Relaxed structures: AgPbSeF

One point defect at a time was put into AgPbSeF: Se vacancy; Ag interstitial; H interstitial. The perfect cell has 32 atoms. Its lattice was held, and the atoms relaxed.

A neutral Se vacancy in AgPbSeF (P4/nmm), 32-atom cell, relaxed in r2SCAN:
{"group": "I4mm", "cell": {"a": 8.254, "c": 19.055}, "sites": [["Ag", "8d", 0, 0.2322, 0.4897], ["Ag", "8d", 0, 0.2543, 0.0027], ["F", "8d", 0, 0.2491, 0.2556], ["F", "8d", 0, 0.2495, 0.7523], ["Pb", "2a", 0, 0, 0.1735], ["Pb", "2a", 0, 0, 0.6572], ["Pb", "4b", 0, 0.5, 0.1713], ["Pb", "8c", 0.2431, 0.2431, 0.827], ["Se", "2a", 0, 0, 0.9032], ["Se", "4b", 0, 0.5, 0.4062], ["Se", "8c", 0.248, 0.248, 0.0999]]}

A neutral Se vacancy in AgPbSeF (P4/nmm), 32-atom cell, relaxed in PBEsol:
{"group": "I4mm", "cell": {"a": 8.174, "c": 18.725}, "sites": [["Ag", "8d", 0, 0.2348, 0.4914], ["Ag", "8d", 0, 0.2534, 0.0018], ["F", "8d", 0, 0.2482, 0.2553], ["F", "8d", 0, 0.2497, 0.7517], ["Pb", "2a", 0, 0, 0.1711], ["Pb", "2a", 0, 0, 0.6589], ["Pb", "4b", 0, 0.5, 0.1701], ["Pb", "8c", 0.245, 0.245, 0.8299], ["Se", "2a", 0, 0, 0.903], ["Se", "4b", 0, 0.5, 0.4056], ["Se", "8c", 0.2486, 0.2486, 0.0982]]}

A neutral Ag interstitial in AgPbSeF (P4/nmm), 32-atom cell, relaxed in r2SCAN:
33
Lattice="0 8.2536 0 -8.2536 0 0 4.1268 4.1268 9.5275" pbc="T T T"
Ag -6.18 4.146 1.064
Se -4.136 2.08 1.98
Se 0.007 2.101 1.979
Se -4.115 6.19 1.979
Se 0.029 6.212 1.98
Pb -2.054 8.273 3.075
Pb -2.054 4.146 3.23
Pb -6.18 8.273 3.23
Pb -6.18 4.146 3.868
F -3.95 4.139 4.842
F -0.157 4.153 4.842
F -2.062 6.242 4.778
F 2.08 6.376 4.842
F -4.084 8.281 4.778
F -0.023 8.264 4.778
F 2.066 10.169 4.842
F -2.045 10.303 4.778
Pb -4.03 6.326 6.224
Pb -0.107 6.296 6.224
Pb -4 10.249 6.224
Pb -0.077 10.219 6.224
Se -2.054 4.146 7.569
Se 2.073 4.146 7.577
Se 2.073 8.273 7.57
Se -2.054 8.273 7.729
Ag 0.126 4.73 9.371
Ag -2.553 5.861 9.43
Ag 2.658 6.094 9.371
Ag 0.357 7.772 9.429
Ag 3.789 8.773 9.429
Ag 1.489 10.451 9.371
Ag -1.555 10.684 9.43
Ag 4.021 11.815 9.371

A neutral Ag interstitial in AgPbSeF (P4/nmm), 32-atom cell, relaxed in PBEsol:
33
Lattice="0 8.1744 0 -8.1744 0 0 4.0872 4.0872 9.3627" pbc="T T T"
Ag -6.121 4.106 1.229
Se -4.113 2.073 1.911
Se 0.02 2.098 1.912
Se -4.088 6.114 1.912
Se 0.046 6.138 1.911
Pb -2.034 8.193 2.979
Pb -2.034 4.106 3.099
Pb -6.121 8.193 3.098
Pb -6.121 4.106 3.98
F -2.044 6.202 4.669
F -4.025 8.203 4.668
F -0.043 8.183 4.668
F -2.024 10.184 4.669
F -3.853 4.101 4.771
F -0.214 4.111 4.771
F 2.058 6.374 4.77
F 2.049 10.012 4.77
Pb -0.112 6.245 6.156
Pb -3.983 6.271 6.156
Pb -3.956 10.141 6.156
Pb -0.085 10.115 6.156
Se -2.034 4.106 7.437
Se 2.053 4.106 7.388
Se 2.053 8.193 7.436
Se -2.034 8.193 7.635
Ag 0.105 4.601 9.216
Ag -2.485 5.879 9.232
Ag 2.547 6.052 9.216
Ag 0.283 7.746 9.234
Ag 3.824 8.64 9.234
Ag 1.56 10.334 9.216
Ag -1.583 10.507 9.232
Ag 4.002 11.786 9.216

A neutral H interstitial in AgPbSeF (P4/nmm), 32-atom cell, relaxed in r2SCAN:
{"group": "C2/m", "cell": {"a": 11.672, "b": 11.672, "c": 11.173, "beta": 121.49}, "sites": [["Ag", "4g", 0, 0.1259, 0], ["Ag", "4g", 0, 0.3767, 0], ["Ag", "8j", 0.2485, 0.1263, 0.9944], ["F", "4h", 0, 0.0977, 0.5], ["F", "4h", 0, 0.3673, 0.5], ["F", "8j", 0.2455, 0.1264, 0.4915], ["H", "2c", 0, 0, 0.5], ["Pb", "4i", 0.0501, 0, 0.299], ["Pb", "4i", 0.0544, 0.5, 0.3507], ["Pb", "8j", 0.207, 0.2474, 0.6573], ["Se", "4i", 0.2222, 0.5, 0.1978], ["Se", "4i", 0.2352, 0, 0.1967], ["Se", "8j", 0.0243, 0.2527, 0.8027]]}

A neutral H interstitial in AgPbSeF (P4/nmm), 32-atom cell, relaxed in PBEsol:
{"group": "C2/m", "cell": {"a": 11.56, "b": 11.56, "c": 11.003, "beta": 121.69}, "sites": [["Ag", "4g", 0, 0.1266, 0], ["Ag", "4g", 0, 0.3768, 0], ["Ag", "8j", 0.2485, 0.1262, 0.9939], ["F", "4h", 0, 0.0992, 0.5], ["F", "4h", 0, 0.3676, 0.5], ["F", "8j", 0.2448, 0.1259, 0.4915], ["H", "2c", 0, 0, 0.5], ["Pb", "4i", 0.0446, 0, 0.2944], ["Pb", "4i", 0.0545, 0.5, 0.3484], ["Pb", "8j", 0.2101, 0.2486, 0.6627], ["Se", "4i", 0.2228, 0.5, 0.1984], ["Se", "4i", 0.2333, 0, 0.1938], ["Se", "8j", 0.0257, 0.2536, 0.8035]]}
